Relaxed structures from a DFT study of a vacancy of O in BeO (P63mc)

They can include metastable forms, forms that only their symmetry keeps from distorting, and reference structures, such as a clean host or a free molecule. Many lattices were held, and may come from another functional. Learned potentials proposed many of the starting structures, and made any amorphous part.

A supercell with the defect (112 Be and 111 O atoms), relaxed in r2SCAN:
223
Lattice="-1.3454 -11.6513 4.3706 -9.4176 -6.9908 -4.3706 9.4176 2.3303 -8.7411" pbc="T T T"
O 0 -7.768 -11.461
O -1.346 -5.438 -11.461
O 1.345 -5.438 -11.46
O 2.697 -3.112 -11.45
Be 0 -6.215 -10.925
Be 1.349 -3.887 -10.923
O -1.346 -13.206 -9.275
O 0 -10.875 -9.275
O -1.345 -8.545 -9.276
O 1.347 -8.542 -9.275
O -2.69 -6.215 -9.275
O 0.002 -6.213 -9.275
O 2.695 -6.206 -9.275
O 1.355 -3.885 -9.275
O 5.375 -1.563 -9.275
Be 4.035 -5.399 -8.757
Be 2.724 -3.127 -8.757
Be 5.347 -3.127 -8.756
Be -1.345 -14.76 -8.74
Be 0 -12.43 -8.74
Be -1.346 -10.099 -8.742
Be 1.345 -10.097 -8.741
Be -2.691 -7.769 -8.742
Be 0.001 -7.767 -8.741
Be 2.694 -7.764 -8.74
Be -4.036 -5.438 -8.741
Be -1.344 -5.438 -8.741
Be 1.35 -5.435 -8.74
Be 0.005 -3.107 -8.74
Be 4.035 -0.783 -8.74
Be 6.725 -0.783 -8.74
Be 8.071 1.551 -8.741
O -1.343 -14.76 -7.089
O -2.691 -12.429 -7.091
O 0.002 -12.431 -7.089
O 2.69 -12.429 -7.09
O -4.037 -10.099 -7.092
O -1.346 -10.1 -7.091
O 1.345 -10.099 -7.09
O 4.035 -10.099 -7.09
O -5.382 -7.769 -7.092
O -2.692 -7.769 -7.09
O -0.001 -7.768 -7.09
O 2.69 -7.767 -7.091
O 5.381 -7.768 -7.09
O -4.037 -5.438 -7.09
O -1.346 -5.438 -7.089
O 1.344 -5.438 -7.091
O 4.035 -5.435 -7.101
O 6.727 -5.439 -7.09
O 0 -3.108 -7.09
O 2.692 -3.109 -7.101
O 5.379 -3.109 -7.101
O 8.071 -3.108 -7.091
O 4.036 -0.777 -7.091
O 6.726 -0.778 -7.091
Be -2.69 -15.536 -6.555
Be -4.037 -13.205 -6.557
Be -1.345 -13.207 -6.556
Be 1.349 -13.208 -6.552
Be -5.382 -10.875 -6.557
Be -2.692 -10.876 -6.556
Be 0 -10.877 -6.555
Be 2.69 -10.876 -6.555
Be -4.037 -8.545 -6.556
Be -1.346 -8.546 -6.556
Be 1.345 -8.545 -6.556
Be 4.036 -8.545 -6.555
Be -5.382 -6.215 -6.556
Be -2.692 -6.215 -6.555
Be -0.001 -6.215 -6.555
Be 2.69 -6.214 -6.56
Be 5.381 -6.214 -6.56
Be -1.346 -3.885 -6.555
Be 1.346 -3.885 -6.56
Be 4.035 -3.885 -6.574
Be 6.725 -3.885 -6.56
Be 2.691 -1.556 -6.56
Be 5.38 -1.555 -6.56
Be 8.072 -1.554 -6.555
Be 6.726 0.775 -6.556
O -5.382 -15.536 -4.905
O -2.688 -15.536 -4.904
O -6.728 -13.205 -4.905
O -4.037 -13.205 -4.905
O -1.345 -13.206 -4.905
O 1.35 -13.214 -4.904
O -5.382 -10.875 -4.905
O -2.692 -10.875 -4.905
O 0.001 -10.879 -4.905
O 2.69 -10.878 -4.905
O 5.379 -10.879 -4.905
O -6.726 -8.544 -4.903
O -4.038 -8.544 -4.903
O -1.346 -8.546 -4.905
O 1.345 -8.546 -4.905
O 4.035 -8.546 -4.905
O 6.726 -8.546 -4.905
O -5.382 -6.215 -4.905
O -2.694 -6.215 -4.903
O -0.002 -6.215 -4.905
O 2.691 -6.214 -4.908
O 5.38 -6.215 -4.908
O -1.347 -3.885 -4.904
O 1.345 -3.884 -4.908
O 4.035 -3.885 -4.912
O 6.726 -3.884 -4.908
O 2.69 -1.555 -4.908
O 5.381 -1.555 -4.908
Be -6.727 -14.759 -4.37
Be -4.035 -14.759 -4.37
Be -5.382 -12.428 -4.371
Be -2.691 -12.429 -4.37
Be 0.001 -12.434 -4.369
Be -6.727 -10.098 -4.369
Be -4.037 -10.098 -4.369
Be -1.345 -10.1 -4.37
Be 1.345 -10.1 -4.37
Be 4.035 -10.1 -4.37
Be -8.073 -7.769 -4.369
Be -5.382 -7.765 -4.368
Be -2.691 -7.769 -4.369
Be -0.001 -7.769 -4.37
Be 2.69 -7.768 -4.371
Be 5.381 -7.768 -4.371
Be -6.724 -5.44 -4.368
Be -4.04 -5.441 -4.367
Be -1.347 -5.438 -4.369
Be 1.345 -5.438 -4.372
Be 4.035 -5.436 -4.374
Be 6.726 -5.438 -4.372
Be -2.692 -3.109 -4.369
Be 0 -3.108 -4.371
Be 2.692 -3.109 -4.374
Be 5.379 -3.109 -4.374
Be 1.345 -0.778 -4.371
Be 4.036 -0.779 -4.373
O -8.073 -17.089 -2.719
O -6.727 -14.759 -2.719
O -4.037 -14.759 -2.719
O -8.073 -12.428 -2.719
O -5.382 -12.427 -2.719
O -2.692 -12.428 -2.719
O 0 -12.43 -2.72
O -6.727 -10.095 -2.718
O -4.038 -10.095 -2.718
O -1.346 -10.099 -2.72
O 1.345 -10.099 -2.719
O 4.036 -10.099 -2.72
O -5.382 -7.761 -2.709
O -2.692 -7.769 -2.719
O -0.001 -7.769 -2.72
O 2.69 -7.768 -2.72
O 5.382 -7.768 -2.72
O -4.044 -5.442 -2.709
O -1.349 -5.439 -2.718
O 1.344 -5.438 -2.721
O 4.036 -5.438 -2.721
O -2.694 -3.11 -2.718
O -0.002 -3.108 -2.72
O 2.69 -3.108 -2.721
O 1.345 -0.778 -2.72
Be -8.073 -15.536 -2.184
Be -5.382 -15.536 -2.184
Be -9.418 -13.205 -2.185
Be -6.727 -13.205 -2.185
Be -4.037 -13.205 -2.185
Be -1.346 -13.205 -2.185
Be -8.072 -10.874 -2.185
Be -5.382 -10.873 -2.185
Be -2.692 -10.874 -2.184
Be -0.001 -10.876 -2.185
Be 2.69 -10.876 -2.185
Be -6.727 -8.541 -2.182
Be -4.037 -8.541 -2.182
Be -1.346 -8.545 -2.184
Be 1.345 -8.545 -2.185
Be 4.036 -8.545 -2.185
Be -2.696 -6.217 -2.182
Be -0.002 -6.215 -2.185
Be 2.69 -6.214 -2.186
Be -4.041 -3.888 -2.181
Be -1.348 -3.886 -2.185
Be 1.345 -3.884 -2.186
Be -0.001 -1.555 -2.185
Be 2.691 -1.555 -2.185
Be -5.383 -6.215 -2.147
O -9.416 -17.866 -0.532
O -8.072 -15.538 -0.532
O -5.383 -15.538 -0.532
O -6.727 -13.205 -0.534
O -4.037 -13.206 -0.534
O -1.347 -13.204 -0.535
O -5.382 -10.873 -0.534
O -2.694 -10.872 -0.534
O -0.002 -10.875 -0.535
O 2.69 -10.875 -0.535
O -4.042 -8.536 -0.534
O -1.348 -8.544 -0.534
O 1.344 -8.544 -0.534
O -2.702 -6.215 -0.533
O -0.004 -6.214 -0.534
O -1.347 -3.885 -0.534
O 1.345 -3.884 -0.534
O -0.001 -1.554 -0.534
Be -6.727 -14.759 0.002
Be -5.382 -12.428 0.001
Be -2.693 -12.428 0.001
Be -4.041 -10.095 0.002
Be -1.347 -10.098 0.001
Be 1.344 -10.098 0
Be -2.696 -7.766 0.001
Be -0.002 -7.768 0.001
Be -1.351 -5.437 0.001
Be 1.343 -5.438 0
Be -0.001 -3.108 0
O -2.692 -12.429 1.651
O -1.346 -10.099 1.652
O 0 -7.768 1.652
Be -4.038 -13.207 2.186
Be -2.692 -10.875 2.186
Be 0 -10.876 2.186
Be -1.346 -8.545 2.186
